Relaxed structures from a DFT study of these cases:
- bis(ethylcyclopentadienyl)ruthenium adsorbed on a full inhibitor layer of 1,2-ethanedithiol (bound by ethanedithiol → C2H5S2* + ½ H2; 3.2 per nm²) on bare Ru(0001)
- the reaction Ru(EtCp)2 → C14H17Ru* + H* (by C-H scission; Ru(EtCp)2 = bis(ethylcyclopentadienyl)ruthenium) at a full inhibitor layer of 1,2-ethanedithiol (bound by ethanedithiol → C2H5S2* + ½ H2; 3.2 per nm²) on bare Ru(0001)
- the reaction [C2H4S2]H* + Ru(EtCp)2 → [C2H4S2]Ru(EtCp)* + EtCpH (Ru(EtCp)2 = bis(ethylcyclopentadienyl)ruthenium) at a full inhibitor layer of 1,2-ethanedithiol (bound by ethanedithiol → C2H5S2* + ½ H2; 3.2 per nm²) on bare Ru(0001)
- bis(ethylcyclopentadienyl)ruthenium adsorbed on a full inhibitor layer of 1,2-ethanedithiol (bound by ethanedithiol → C2H5S2* + ½ H2; 3.2 per nm²), less one molecule per cell, on bare Ru(0001)
- the reaction Ru(EtCp)2 → C14H17Ru* + H* (by C-H scission; Ru(EtCp)2 = bis(ethylcyclopentadienyl)ruthenium) at a full inhibitor layer of 1,2-ethanedithiol (bound by ethanedithiol → C2H5S2* + ½ H2; 3.2 per nm²), less one molecule per cell, on bare Ru(0001)

They can include metastable forms and reference structures, such as a clean host or a free molecule. Learned potentials proposed many of the starting structures, and made any amorphous part.

A slab (C24H43Ru101S10), relaxed in r2SCAN+rVV10 with the first 50 atoms held:
178
Lattice="13.485 0 0 -6.7425 11.6784 0 0 0 30" pbc="T T F"
Ru 0 1.557 6
Ru 2.697 1.557 6
Ru 5.394 1.557 6
Ru 8.091 1.557 6
Ru 10.788 1.557 6
Ru -1.349 3.893 6
Ru 1.348 3.893 6
Ru 4.045 3.893 6
Ru 6.742 3.893 6
Ru 9.439 3.893 6
Ru -2.697 6.229 6
Ru 0 6.229 6
Ru 2.697 6.229 6
Ru 5.394 6.229 6
Ru 8.091 6.229 6
Ru -4.046 8.564 6
Ru -1.349 8.564 6
Ru 1.348 8.564 6
Ru 4.045 8.564 6
Ru 6.742 8.564 6
Ru -5.394 10.9 6
Ru -2.697 10.9 6
Ru 0 10.9 6
Ru 2.697 10.9 6
Ru 5.394 10.9 6
Ru 1.348 0.779 8.126
Ru 4.045 0.779 8.126
Ru 6.742 0.779 8.126
Ru 9.439 0.779 8.126
Ru 12.136 0.779 8.126
Ru 0 3.114 8.126
Ru 2.697 3.114 8.126
Ru 5.394 3.114 8.126
Ru 8.091 3.114 8.126
Ru 10.788 3.114 8.126
Ru -1.349 5.45 8.126
Ru 1.348 5.45 8.126
Ru 4.045 5.45 8.126
Ru 6.742 5.45 8.126
Ru 9.439 5.45 8.126
Ru -2.697 7.786 8.126
Ru 0 7.786 8.126
Ru 2.697 7.786 8.126
Ru 5.394 7.786 8.126
Ru 8.091 7.786 8.126
Ru -4.046 10.121 8.126
Ru -1.349 10.121 8.126
Ru 1.348 10.121 8.126
Ru 4.045 10.121 8.126
Ru 6.742 10.121 8.126
Ru 0.003 1.56 10.247
Ru 2.681 1.567 10.221
Ru 5.4 1.559 10.236
Ru -1.344 3.886 10.228
Ru 1.352 3.897 10.227
Ru 9.433 3.878 10.245
Ru -2.706 6.222 10.249
Ru -0.004 6.22 10.244
Ru 5.383 6.215 10.25
Ru 8.088 6.21 10.246
Ru 4.042 8.531 10.24
Ru -4.048 8.557 10.241
Ru -1.353 8.555 10.227
Ru 1.353 8.56 10.246
Ru 6.74 8.552 10.227
Ru -5.393 10.903 10.25
Ru -2.697 10.89 10.231
Ru 2.691 10.901 10.222
Ru 5.4 10.894 10.235
Ru 8.091 1.571 10.285
Ru 10.785 1.57 10.25
Ru 4.054 3.911 10.273
Ru 6.759 3.877 10.279
Ru 2.695 6.219 10.256
Ru 0.003 10.914 10.261
Ru 9.448 0.729 12.338
Ru 12.158 0.745 12.304
Ru 1.371 0.777 12.325
Ru 4.041 0.784 12.272
Ru 6.712 0.782 12.333
Ru 0.003 3.092 12.339
Ru 2.679 3.104 12.259
Ru 5.397 3.104 12.315
Ru 10.807 3.109 12.271
Ru -1.366 5.425 12.326
Ru 1.342 5.435 12.303
Ru 6.752 5.435 12.334
Ru 9.437 5.448 12.324
Ru -2.7 7.797 12.299
Ru -0.03 7.768 12.298
Ru 2.685 7.813 12.348
Ru 5.416 7.807 12.315
Ru 8.104 7.764 12.298
Ru -4.037 10.127 12.309
Ru -1.338 10.124 12.288
Ru 1.339 10.113 12.323
Ru 6.734 10.114 12.292
Ru 4.049 10.165 12.264
Ru 8.124 3.121 12.599
Ru 3.983 5.426 12.618
H 9.529 2.304 13.322
S 5.245 1.336 14.119
S -1.379 8.417 14.094
S 6.806 8.475 14.067
S 4.109 11.667 14.129
S -2.801 5.314 14.246
S 5.528 5.436 14.25
S 2.029 9.039 14.235
S -4.569 11.353 14.214
S 2.365 5.589 14.343
S -0.057 2.635 14.605
H 2.635 3.164 14.625
C 8.031 3.055 14.735
H -1.28 3.047 15.01
H 1.045 8.475 14.993
H -5.55 10.824 15.011
H 7.999 0.853 15.085
H 10.335 4.257 15.128
H 5.484 4.357 15.082
H -3.815 7.255 15.219
H 4.914 9.683 15.222
C 2.277 3.993 15.264
H -1.732 10.921 15.29
H 4.419 7.226 15.382
C 4.652 0.251 15.515
C 7.856 1.844 15.492
H 7.934 5.148 15.511
C -2.972 6.638 15.54
C 4.163 10.417 15.509
C 5.341 6.692 15.62
C 3.157 0.288 15.688
C 0.859 3.776 15.744
C 7.819 4.094 15.716
C -1.729 7.47 15.681
C 6.512 7.629 15.715
H 0.322 4.728 15.779
C 2.822 9.792 15.755
H 2.795 1.298 15.899
H -0.838 6.87 15.888
H 7.443 7.127 15.984
H 2.969 4.068 16.108
H 2.096 10.525 16.117
H 5.136 0.63 16.419
H 11.924 1.501 16.439
H 6.316 8.419 16.446
H 4.493 10.957 16.4
H -3.225 6.091 16.454
H 5.205 6.115 16.537
H -1.85 8.224 16.463
H 2.895 8.969 16.472
H -3.889 11.302 16.502
H 0.824 3.304 16.729
C 7.315 2.132 16.787
Ru 9.294 2.868 16.822
C 7.287 3.558 16.943
H -1.48 4.177 16.91
C 11.343 2.044 17.168
C 11.374 3.454 17.406
H 4.669 4.25 17.361
H 7.006 1.409 17.532
H 6.901 5.374 17.977
C 10.403 1.474 18.071
C 6.713 4.303 18.11
H 10.148 0.427 18.151
C 5.217 4.035 18.281
H 5.041 2.983 18.516
C 10.466 3.768 18.463
H -2.93 5.897 18.472
C 9.86 2.534 18.865
H 7.225 4.017 19.034
H 4.788 4.639 19.084
C 10.315 5.081 19.16
H 9.272 5.222 19.46
H 9.125 2.425 19.65
H -1.215 5.062 20.104
C -2.263 5.175 20.389
H -2.378 6.136 20.893
H -2.498 4.385 21.105

A slab (C24H43Ru101S10), relaxed in r2SCAN+rVV10 with the first 50 atoms held:
178
Lattice="13.485 0 0 -6.7425 11.6784 0 0 0 30" pbc="T T F"
Ru 0 1.557 6
Ru 2.697 1.557 6
Ru 5.394 1.557 6
Ru 8.091 1.557 6
Ru 10.788 1.557 6
Ru -1.349 3.893 6
Ru 1.348 3.893 6
Ru 4.045 3.893 6
Ru 6.742 3.893 6
Ru 9.439 3.893 6
Ru -2.697 6.229 6
Ru 0 6.229 6
Ru 2.697 6.229 6
Ru 5.394 6.229 6
Ru 8.091 6.229 6
Ru -4.046 8.564 6
Ru -1.349 8.564 6
Ru 1.348 8.564 6
Ru 4.045 8.564 6
Ru 6.742 8.564 6
Ru -5.394 10.9 6
Ru -2.697 10.9 6
Ru 0 10.9 6
Ru 2.697 10.9 6
Ru 5.394 10.9 6
Ru 1.348 0.779 8.126
Ru 4.045 0.779 8.126
Ru 6.742 0.779 8.126
Ru 9.439 0.779 8.126
Ru 12.136 0.779 8.126
Ru 0 3.114 8.126
Ru 2.697 3.114 8.126
Ru 5.394 3.114 8.126
Ru 8.091 3.114 8.126
Ru 10.788 3.114 8.126
Ru -1.349 5.45 8.126
Ru 1.348 5.45 8.126
Ru 4.045 5.45 8.126
Ru 6.742 5.45 8.126
Ru 9.439 5.45 8.126
Ru -2.697 7.786 8.126
Ru 0 7.786 8.126
Ru 2.697 7.786 8.126
Ru 5.394 7.786 8.126
Ru 8.091 7.786 8.126
Ru -4.046 10.121 8.126
Ru -1.349 10.121 8.126
Ru 1.348 10.121 8.126
Ru 4.045 10.121 8.126
Ru 6.742 10.121 8.126
Ru 2.676 1.564 10.224
Ru 5.396 1.556 10.23
Ru 10.781 1.554 10.236
Ru 1.346 3.899 10.235
Ru 9.431 3.899 10.248
Ru -2.698 6.232 10.243
Ru 0 6.229 10.235
Ru 2.699 6.227 10.229
Ru -1.344 8.56 10.236
Ru 6.744 8.563 10.234
Ru -2.693 10.903 10.229
Ru 2.689 10.894 10.244
Ru -0.013 1.562 10.271
Ru 8.093 1.555 10.257
Ru -1.338 3.897 10.254
Ru 4.053 3.889 10.25
Ru 6.742 3.884 10.258
Ru 5.398 6.226 10.257
Ru 8.084 6.229 10.251
Ru -4.04 8.556 10.252
Ru 1.352 8.564 10.281
Ru 4.034 8.552 10.261
Ru -5.401 10.9 10.256
Ru 0.013 10.903 10.251
Ru 5.391 10.904 10.265
Ru 1.355 0.767 12.343
Ru 4.053 0.794 12.283
Ru 6.747 0.76 12.328
Ru 9.425 0.759 12.323
Ru 12.139 0.762 12.332
Ru 2.69 3.11 12.262
Ru 5.39 3.118 12.317
Ru 8.093 3.121 12.283
Ru 10.774 3.106 12.296
Ru -1.344 5.446 12.325
Ru 4.04 5.437 12.323
Ru 1.365 5.459 12.293
Ru 9.452 5.47 12.346
Ru -2.663 7.816 12.305
Ru 0.001 7.788 12.322
Ru 2.699 7.822 12.33
Ru 5.399 7.789 12.32
Ru 8.095 7.78 12.307
Ru -4.028 10.136 12.31
Ru -1.339 10.105 12.306
Ru 1.392 10.139 12.325
Ru 4.012 10.1 12.275
Ru 6.715 10.134 12.321
Ru 0.049 3.13 12.366
Ru 6.748 5.411 12.364
S 5.333 1.399 14.091
S 10.666 1.615 14.072
S 2.667 5.965 14.133
S 6.773 8.455 14.054
S -2.68 5.493 14.21
S -1.334 8.636 14.154
S -4.528 11.39 14.226
S 0.43 2.97 14.673
S 6.961 5.046 14.686
H 7.9 1.671 14.891
H -3.631 8.398 14.938
H 4.294 10.731 14.938
H 6.024 4.109 14.975
H 10.832 4.412 15.048
H -5.486 10.863 15.054
H -0.797 2.786 15.237
H 0.188 5.32 15.255
H 5.132 6.466 15.379
C -2.674 8.107 15.377
H 3.266 8.307 15.438
H -1.682 11.099 15.409
C 4.666 0.431 15.54
H 2.912 3.971 15.494
C 0.798 4.501 15.644
C 2.272 4.854 15.589
C 3.165 0.472 15.65
H 2.785 1.495 15.722
C 9.852 1.836 15.739
C 6.153 6.331 15.746
C -2.609 6.64 15.688
C 6.908 7.634 15.718
S 1.539 11.16 15.693
C 8.445 1.288 15.761
H 9.839 2.917 15.921
H 7.974 7.506 15.92
C 4.396 10.191 15.869
C 3.826 8.906 16.143
H -1.679 6.379 16.195
H -3.455 6.332 16.312
H -2.493 8.68 16.293
H 5.107 0.877 16.436
H 6.485 8.332 16.44
H 10.49 1.348 16.479
H 2.564 5.408 16.486
H -3.906 11.584 16.528
H 7.938 1.664 16.659
H 0.498 4.263 16.67
H 6.139 5.92 16.762
H 1.352 7.538 16.873
H -0.415 9.207 16.961
C 5.087 10.645 17.014
H 5.638 11.571 17.1
H -0.112 6.725 17.431
C 4.186 8.567 17.475
H 6.789 0.018 17.635
Ru 2.896 10.34 17.55
C 0.632 7.479 17.692
C -0.019 8.838 17.914
H 3.929 7.65 17.988
C 4.955 9.644 18.033
H 7.655 9.448 18.542
C 0.901 9.881 18.45
H 1.149 7.123 18.587
H -0.88 8.739 18.594
C 0.499 11.342 18.56
C 8.63 0.214 18.808
H 8.878 1.268 18.807
H 6.905 7.909 18.96
C 7.013 8.95 19.272
C 5.648 9.64 19.356
C 1.98 9.667 19.353
H -0.199 11.528 19.396
C 2.604 10.939 19.577
H 5.782 10.67 19.7
H 2.31 8.724 19.765
H 5.029 9.133 20.102
H 7.52 8.965 20.239
H 3.474 11.12 20.191

A slab (C17H33Ru101S10), relaxed in r2SCAN+rVV10 with the first 50 atoms held:
161
Lattice="13.485 0 0 -6.7425 11.6784 0 0 0 30" pbc="T T F"
Ru 0 1.557 6
Ru 2.697 1.557 6
Ru 5.394 1.557 6
Ru 8.091 1.557 6
Ru 10.788 1.557 6
Ru -1.349 3.893 6
Ru 1.348 3.893 6
Ru 4.045 3.893 6
Ru 6.742 3.893 6
Ru 9.439 3.893 6
Ru -2.697 6.229 6
Ru 0 6.229 6
Ru 2.697 6.229 6
Ru 5.394 6.229 6
Ru 8.091 6.229 6
Ru -4.046 8.564 6
Ru -1.349 8.564 6
Ru 1.348 8.564 6
Ru 4.045 8.564 6
Ru 6.742 8.564 6
Ru -5.394 10.9 6
Ru -2.697 10.9 6
Ru 0 10.9 6
Ru 2.697 10.9 6
Ru 5.394 10.9 6
Ru 1.348 0.779 8.126
Ru 4.045 0.779 8.126
Ru 6.742 0.779 8.126
Ru 9.439 0.779 8.126
Ru 12.136 0.779 8.126
Ru 0 3.114 8.126
Ru 2.697 3.114 8.126
Ru 5.394 3.114 8.126
Ru 8.091 3.114 8.126
Ru 10.788 3.114 8.126
Ru -1.349 5.45 8.126
Ru 1.348 5.45 8.126
Ru 4.045 5.45 8.126
Ru 6.742 5.45 8.126
Ru 9.439 5.45 8.126
Ru -2.697 7.786 8.126
Ru 0 7.786 8.126
Ru 2.697 7.786 8.126
Ru 5.394 7.786 8.126
Ru 8.091 7.786 8.126
Ru -4.046 10.121 8.126
Ru -1.349 10.121 8.126
Ru 1.348 10.121 8.126
Ru 4.045 10.121 8.126
Ru 6.742 10.121 8.126
Ru 10.79 1.549 10.227
Ru 2.678 1.565 10.232
Ru 5.396 1.554 10.234
Ru 8.09 1.557 10.248
Ru -1.334 3.895 10.244
Ru 1.34 3.9 10.237
Ru 4.06 3.887 10.245
Ru 9.425 3.902 10.241
Ru -2.699 6.226 10.24
Ru 0.003 6.223 10.239
Ru 2.696 6.221 10.234
Ru 5.398 6.222 10.246
Ru 4.041 8.548 10.238
Ru -1.348 8.559 10.233
Ru 6.747 8.564 10.232
Ru -2.694 10.902 10.232
Ru 2.688 10.901 10.245
Ru 5.399 10.913 10.247
Ru -0.009 1.563 10.269
Ru 6.74 3.888 10.26
Ru 8.086 6.228 10.257
Ru -4.04 8.553 10.25
Ru 1.348 8.56 10.267
Ru -5.398 10.899 10.255
Ru 0.005 10.908 10.25
Ru 1.357 0.76 12.338
Ru 4.059 0.792 12.291
Ru 6.762 0.764 12.341
Ru 9.401 0.783 12.332
Ru 2.689 3.12 12.254
Ru 5.396 3.121 12.313
Ru 8.095 3.125 12.279
Ru 10.782 3.099 12.269
Ru -1.349 5.433 12.328
Ru 4.029 5.435 12.315
Ru 1.373 5.452 12.319
Ru 9.457 5.458 12.346
Ru -2.662 7.807 12.295
Ru -0.005 7.768 12.321
Ru 2.69 7.819 12.335
Ru 5.413 7.781 12.297
Ru 8.098 7.779 12.315
Ru -4.028 10.13 12.31
Ru -1.341 10.096 12.305
Ru 1.374 10.134 12.345
Ru 4.014 10.111 12.302
Ru 6.713 10.138 12.314
Ru 12.114 0.777 12.351
Ru 0.033 3.103 12.385
Ru 6.746 5.419 12.369
S 10.688 1.624 14.043
S 6.743 8.488 14.042
S 5.354 1.398 14.104
S -1.357 8.591 14.145
S 2.815 9.304 14.121
S -2.677 5.419 14.232
S 2.692 5.525 14.23
S -4.511 11.359 14.226
S 0.222 2.666 14.699
S 6.951 5.206 14.723
H 2.899 3.124 14.764
H 6.154 4.156 15.035
H 10.783 4.314 15.035
H -3.643 8.273 14.952
H -5.486 10.853 15.043
H 4.937 6.447 15.203
H -0.995 2.868 15.265
C 2.543 4.016 15.297
H -1.614 11.039 15.322
C -2.67 8.025 15.383
C 4.721 0.355 15.518
H 4.89 10.81 15.469
C 3.224 0.326 15.683
H 0.591 4.84 15.728
C 5.917 6.406 15.682
C -2.551 6.563 15.704
C 6.519 7.786 15.742
C 1.106 3.877 15.764
H 9.459 0.281 15.887
H 2.809 1.312 15.901
H 3.219 4.172 16.145
H 0.743 7.242 16.079
H -1.592 6.326 16.173
H 7.495 7.809 16.234
H 5.819 8.46 16.244
H -2.503 8.61 16.292
Ru 2.738 9.315 16.339
H 5.175 0.765 16.423
H -3.364 6.248 16.365
C 4.408 10.727 16.441
H -3.785 11.327 16.501
H 5.835 5.989 16.691
H 3.237 6.434 16.677
H -0.647 9.582 16.728
C 3.189 11.389 16.68
H 1.047 3.474 16.779
C 1.386 7.671 16.835
C 2.708 7.242 17.152
H 5.074 10.517 17.274
H 9.675 0.024 17.687
C 1.073 8.81 17.664
C -0.25 9.499 17.744
H 0.446 11.545 17.824
C 3.236 8.114 18.145
H -0.947 8.857 18.302
C -0.199 10.874 18.395
H -1.196 11.314 18.449
C 2.225 9.06 18.477
H 4.224 8.062 18.578
H 2.329 9.86 19.193
H 0.185 10.817 19.416

A slab (C22H38Ru101S8), relaxed in r2SCAN+rVV10 with the first 50 atoms held:
169
Lattice="13.485 0 0 -6.7425 11.6784 0 0 0 27.5" pbc="T T F"
Ru 0 1.557 6
Ru 2.697 1.557 6
Ru 5.394 1.557 6
Ru 8.091 1.557 6
Ru 10.788 1.557 6
Ru -1.349 3.893 6
Ru 1.348 3.893 6
Ru 4.045 3.893 6
Ru 6.742 3.893 6
Ru 9.439 3.893 6
Ru -2.697 6.229 6
Ru 0 6.229 6
Ru 2.697 6.229 6
Ru 5.394 6.229 6
Ru 8.091 6.229 6
Ru -4.046 8.564 6
Ru -1.349 8.564 6
Ru 1.348 8.564 6
Ru 4.045 8.564 6
Ru 6.742 8.564 6
Ru -5.394 10.9 6
Ru -2.697 10.9 6
Ru 0 10.9 6
Ru 2.697 10.9 6
Ru 5.394 10.9 6
Ru 1.348 0.779 8.126
Ru 4.045 0.779 8.126
Ru 6.742 0.779 8.126
Ru 9.439 0.779 8.126
Ru 12.136 0.779 8.126
Ru 0 3.114 8.126
Ru 2.697 3.114 8.126
Ru 5.394 3.114 8.126
Ru 8.091 3.114 8.126
Ru 10.788 3.114 8.126
Ru -1.349 5.45 8.126
Ru 1.348 5.45 8.126
Ru 4.045 5.45 8.126
Ru 6.742 5.45 8.126
Ru 9.439 5.45 8.126
Ru -2.697 7.786 8.126
Ru 0 7.786 8.126
Ru 2.697 7.786 8.126
Ru 5.394 7.786 8.126
Ru 8.091 7.786 8.126
Ru -4.046 10.121 8.126
Ru -1.349 10.121 8.126
Ru 1.348 10.121 8.126
Ru 4.045 10.121 8.126
Ru 6.742 10.121 8.126
Ru 10.787 1.544 10.234
Ru 0.004 1.564 10.249
Ru 2.685 1.562 10.231
Ru 5.394 1.558 10.233
Ru 8.093 1.558 10.246
Ru 1.34 3.897 10.248
Ru 4.049 3.892 10.244
Ru -2.698 6.229 10.237
Ru 5.391 6.223 10.249
Ru -1.35 8.55 10.227
Ru 4.036 8.555 10.239
Ru 6.748 8.563 10.232
Ru -2.697 10.903 10.237
Ru -1.335 3.889 10.256
Ru 6.742 3.889 10.261
Ru 9.426 3.9 10.255
Ru 0.011 6.227 10.253
Ru 2.697 6.23 10.251
Ru 8.082 6.232 10.259
Ru -4.044 8.553 10.255
Ru 1.35 8.559 10.254
Ru -5.397 10.901 10.257
Ru 0.004 10.905 10.252
Ru 2.69 10.908 10.253
Ru 5.406 10.902 10.261
Ru 4.062 0.798 12.299
Ru 6.756 0.775 12.328
Ru 9.438 0.805 12.337
Ru 12.152 0.781 12.323
Ru 0.061 3.135 12.298
Ru 5.383 3.133 12.317
Ru 8.091 3.128 12.281
Ru 10.783 3.121 12.289
Ru 2.662 3.154 12.278
Ru -1.322 5.417 12.346
Ru 1.374 5.429 12.302
Ru 4.011 5.454 12.287
Ru 9.454 5.463 12.348
Ru 2.702 7.716 12.288
Ru -2.673 7.802 12.31
Ru 0.042 7.754 12.342
Ru 5.376 7.768 12.313
Ru 8.096 7.777 12.324
Ru -4.03 10.14 12.319
Ru -1.34 10.109 12.295
Ru 1.36 10.129 12.339
Ru 4.025 10.11 12.32
Ru 6.726 10.137 12.321
Ru 1.358 0.799 12.363
Ru 6.731 5.418 12.379
S 6.719 8.487 14.042
S 5.378 1.403 14.106
S 10.82 1.456 14.085
S -1.341 8.58 14.075
S -2.662 5.46 14.225
S 2.68 10.056 14.227
S -4.507 11.409 14.221
S 6.855 5.194 14.738
H 3.07 3.519 14.981
H 6.037 4.153 15.027
H 10.803 4.351 15.024
H 4.835 6.465 15.128
H 2.682 8.967 15.056
H -5.456 10.868 15.052
H 1.781 5.84 15.181
H -3.434 8.362 15.256
H -1.638 11.027 15.302
H 8.476 0.237 15.411
C 4.733 0.354 15.512
C -2.424 8.027 15.503
C 2.623 11.313 15.611
C 3.236 0.386 15.667
C 10.606 0.484 15.673
C 5.795 6.404 15.652
C -2.34 6.544 15.719
C 6.442 7.762 15.735
H -0.758 3.132 15.759
H 4.774 11.572 15.79
H 2.859 1.395 15.854
C 3.028 4.129 15.876
C 2.34 5.373 15.983
H -1.335 6.25 16.026
H 0.755 7.742 16.198
H 7.414 7.736 16.234
H 5.782 8.461 16.257
H 5.197 0.735 16.427
H -2.058 8.542 16.398
H 10.54 1.217 16.481
H -3.072 6.216 16.462
H 2.486 10.728 16.525
H -3.801 11.419 16.498
H 5.646 5.984 16.651
H 0.729 1.19 16.841
C -0.419 3.101 16.787
C 3.651 3.858 17.133
C 2.536 5.889 17.305
C 0.791 7.738 17.292
C 0.387 2.072 17.363
H 4.258 2.995 17.37
Ru 1.49 3.956 17.416
H 2.918 7.952 17.525
H 0.593 8.757 17.634
H -1.25 4.975 17.701
H -0.014 7.093 17.651
C -0.66 4.079 17.802
C 2.132 7.237 17.812
C 3.343 4.94 18.015
H 3.137 1.155 18.586
H -4.818 11.549 18.564
C 0.659 2.409 18.731
H 2.126 7.22 18.906
C 0.008 3.657 18.99
H 3.672 5.043 19.039
C 2.404 0.623 19.195
C 1.377 1.593 19.76
H 0.015 4.18 19.935
H 2.93 0.098 19.993
H 0.634 1.031 20.34
H 1.859 2.275 20.468

A slab (C22H38Ru101S8), relaxed in r2SCAN+rVV10 with the first 50 atoms held:
169
Lattice="13.485 0 0 -6.7425 11.6784 0 0 0 27.5" pbc="T T F"
Ru 0 1.557 6
Ru 2.697 1.557 6
Ru 5.394 1.557 6
Ru 8.091 1.557 6
Ru 10.788 1.557 6
Ru -1.349 3.893 6
Ru 1.348 3.893 6
Ru 4.045 3.893 6
Ru 6.742 3.893 6
Ru 9.439 3.893 6
Ru -2.697 6.229 6
Ru 0 6.229 6
Ru 2.697 6.229 6
Ru 5.394 6.229 6
Ru 8.091 6.229 6
Ru -4.046 8.564 6
Ru -1.349 8.564 6
Ru 1.348 8.564 6
Ru 4.045 8.564 6
Ru 6.742 8.564 6
Ru -5.394 10.9 6
Ru -2.697 10.9 6
Ru 0 10.9 6
Ru 2.697 10.9 6
Ru 5.394 10.9 6
Ru 1.348 0.779 8.126
Ru 4.045 0.779 8.126
Ru 6.742 0.779 8.126
Ru 9.439 0.779 8.126
Ru 12.136 0.779 8.126
Ru 0 3.114 8.126
Ru 2.697 3.114 8.126
Ru 5.394 3.114 8.126
Ru 8.091 3.114 8.126
Ru 10.788 3.114 8.126
Ru -1.349 5.45 8.126
Ru 1.348 5.45 8.126
Ru 4.045 5.45 8.126
Ru 6.742 5.45 8.126
Ru 9.439 5.45 8.126
Ru -2.697 7.786 8.126
Ru 0 7.786 8.126
Ru 2.697 7.786 8.126
Ru 5.394 7.786 8.126
Ru 8.091 7.786 8.126
Ru -4.046 10.121 8.126
Ru -1.349 10.121 8.126
Ru 1.348 10.121 8.126
Ru 4.045 10.121 8.126
Ru 6.742 10.121 8.126
Ru 10.789 1.545 10.232
Ru 0.004 1.563 10.249
Ru 2.686 1.562 10.233
Ru 5.392 1.558 10.231
Ru 8.095 1.56 10.243
Ru 1.343 3.898 10.249
Ru 4.048 3.893 10.245
Ru 0.017 6.217 10.244
Ru -4.044 8.556 10.248
Ru -1.34 8.555 10.24
Ru 1.347 8.553 10.247
Ru 4.035 8.556 10.239
Ru 6.749 8.564 10.23
Ru -2.691 10.906 10.235
Ru -0.004 10.903 10.242
Ru 2.692 10.905 10.249
Ru -1.338 3.888 10.252
Ru 6.741 3.89 10.261
Ru 9.426 3.903 10.253
Ru -2.688 6.232 10.253
Ru 2.696 6.229 10.254
Ru 5.392 6.223 10.25
Ru 8.083 6.229 10.26
Ru -5.396 10.898 10.253
Ru 5.408 10.902 10.264
Ru 4.066 0.795 12.301
Ru 6.757 0.778 12.32
Ru 9.439 0.803 12.325
Ru 12.157 0.78 12.324
Ru 0.06 3.132 12.292
Ru 5.382 3.134 12.317
Ru 8.089 3.124 12.279
Ru 10.782 3.121 12.292
Ru 2.664 3.158 12.284
Ru -1.316 5.424 12.348
Ru 1.371 5.436 12.306
Ru 4.01 5.451 12.29
Ru 2.701 7.717 12.288
Ru -2.703 7.812 12.28
Ru 5.364 7.766 12.315
Ru 8.095 7.778 12.322
Ru -4.013 10.134 12.314
Ru -1.333 10.056 12.319
Ru 1.359 10.127 12.326
Ru 4.026 10.112 12.321
Ru 6.729 10.14 12.322
Ru 1.36 0.798 12.361
Ru 6.731 5.416 12.377
Ru 9.456 5.465 12.356
Ru -0.001 7.772 12.354
S 6.718 8.492 14.034
S 5.385 1.408 14.097
S 10.811 1.465 14.069
S -2.632 5.466 14.216
S 2.664 10.087 14.221
S -4.463 11.396 14.205
S -0.823 8.822 14.3
H -3.263 8.258 14.43
S 6.869 5.201 14.739
H 6.053 4.163 15.039
H -5.403 10.829 15.033
H -0.608 3.797 15.106
H 10.833 4.416 15.087
H 4.865 6.492 15.139
C -2.377 8.124 15.082
H 2.566 9.003 15.053
H 3.595 3.43 15.21
H 2.24 5.732 15.161
H -1.56 11.062 15.342
H 8.422 0.276 15.358
C 4.765 0.377 15.524
H 0.548 1.459 15.522
C -2.285 6.701 15.566
C 2.565 11.358 15.587
C 3.268 0.35 15.673
C 10.546 0.533 15.669
C 5.824 6.419 15.661
C 6.485 7.772 15.735
H 4.71 11.625 15.829
H 2.852 1.337 15.895
H -1.286 6.452 15.932
H -2.548 8.79 15.935
C -0.43 3.369 16.084
C 3.308 3.999 16.086
C 2.588 5.231 16.058
H 7.471 7.736 16.206
C 0.225 2.123 16.313
H -3.029 6.504 16.344
H 5.846 8.473 16.279
H 5.207 0.8 16.432
H 10.456 1.285 16.458
H 2.409 10.784 16.505
H -3.748 11.339 16.477
H 5.673 6.001 16.661
H 3.408 8.206 16.988
Ru 1.417 3.753 17.143
H 1.067 7.295 17.058
H 6.745 10.911 17.068
C -0.735 3.946 17.359
C 2.404 5.683 17.403
C 3.576 3.678 17.455
H -1.232 4.886 17.541
C 0.342 1.92 17.728
H 4.111 2.811 17.816
C 1.806 6.991 17.807
C 2.879 8.076 17.937
H 1.891 0.5 18.113
C 6.745 11.142 18.138
H 2.441 9.036 18.221
C 3.02 4.718 18.267
C 0.862 0.698 18.421
C -0.257 3.052 18.367
H 5.708 11.31 18.438
H 3.621 7.805 18.692
H 7.119 10.266 18.672
H 1.275 6.882 18.758
H 3.058 4.773 19.345
H -0.338 3.194 19.435
H 0.897 0.892 19.497
